Relaxed structures: Cm ScAl3N4(010) [wurtzite (11-20)] on R-3m Ba3V2O8(0001)

1 cell of ScAl3N4(010) on 2 of Ba3V2O8(0001), with [001] along [1-210]; the film is strained by +2.8% and −1.5% in the plane and −0.3% along its normal. The learned potential PET-MAD placed the film on the substrate, for up to three pairs of terminations. DFT then relaxed up to 6 Å on each side of the interface, with the rest of the substrate held and the rest of the film rigid, and the same atoms of each slab alone.

The strained slab of Cm ScAl3N4(010) [wurtzite (11-20)] alone (36 Al, 48 N and 12 Sc atoms), relaxed in r2SCAN+rVV10:
96
Lattice="5.7508 0 0 0 9.9606 0 0 0 32" pbc="T T F"
Sc 4.226 5.775 7.026
N 0.327 0.187 7.096
N 4.38 2.808 7.399
N 0.405 5.309 7.376
N 4.302 7.7 7.407
Al 4.53 1.005 7.481
Al 0.196 8.4 7.517
Al 0.275 3.541 7.64
Sc 1.465 0.777 8.678
N 3.172 5.241 8.701
N 3.481 0.311 8.841
Al 3.296 3.379 8.832
Al 1.428 5.91 8.81
N 1.445 7.868 8.849
Al 3.359 8.361 8.845
N 1.448 2.858 8.893
Sc 4.324 5.796 10.318
N 0.358 0.284 10.352
Al 4.356 0.931 10.437
N 4.352 2.903 10.444
Al 0.526 3.44 10.495
N 0.614 5.343 10.451
N 4.313 7.875 10.456
Al 0.434 8.364 10.456
N 3.49 0.371 12.018
Sc 1.455 0.819 11.981
N 1.47 2.9 12.042
Al 3.345 3.397 12.026
N 3.249 5.277 11.979
Al 1.496 5.924 12.014
N 1.487 7.893 12.016
Al 3.405 8.425 12.024
N 0.359 0.279 13.606
Al 4.367 0.929 13.605
N 4.371 2.899 13.604
Al 0.532 3.456 13.604
N 0.62 5.367 13.605
Sc 4.337 5.828 13.605
N 4.337 7.91 13.605
Al 0.477 8.369 13.604
N 3.496 0.387 15.201
Sc 1.461 0.847 15.201
N 1.462 2.929 15.201
Al 3.352 3.388 15.2
N 3.234 5.259 15.202
Al 1.492 5.909 15.201
N 1.496 7.88 15.2
Al 3.408 8.436 15.2
N 0.359 0.279 16.798
Al 4.367 0.929 16.797
N 4.371 2.899 16.796
Al 0.532 3.456 16.796
N 0.62 5.367 16.797
Sc 4.337 5.828 16.797
N 4.337 7.91 16.797
Al 0.477 8.369 16.796
N 3.496 0.387 18.393
Sc 1.461 0.847 18.393
N 1.462 2.929 18.393
Al 3.352 3.388 18.392
N 3.234 5.259 18.394
Al 1.492 5.909 18.393
N 1.496 7.88 18.392
Al 3.408 8.436 18.392
N 0.359 0.279 19.99
Al 4.367 0.929 19.989
N 4.371 2.899 19.988
Al 0.532 3.456 19.988
N 0.62 5.367 19.988
Sc 4.337 5.828 19.989
N 4.337 7.91 19.988
Al 0.477 8.369 19.988
N 1.444 2.911 21.549
Al 3.324 3.387 21.54
Al 3.396 8.428 21.525
N 3.478 0.377 21.564
Sc 1.438 0.833 21.637
N 3.25 5.269 21.633
Al 1.494 5.906 21.564
N 1.481 7.882 21.566
N 4.335 7.858 23.12
Al 4.31 0.934 23.2
N 4.327 2.897 23.16
Al 0.493 3.385 23.169
N 0.62 5.302 23.166
Al 0.435 8.37 23.166
N 0.317 0.277 23.284
Sc 4.347 5.768 23.309
Al 3.176 8.529 24.384
Al 3.075 3.436 24.489
Al 1.672 6.005 24.51
N 1.432 2.728 24.613
N 1.518 7.814 24.611
N 3.324 0.335 24.662
N 3.217 5.185 24.888
Sc 1.382 0.787 24.964
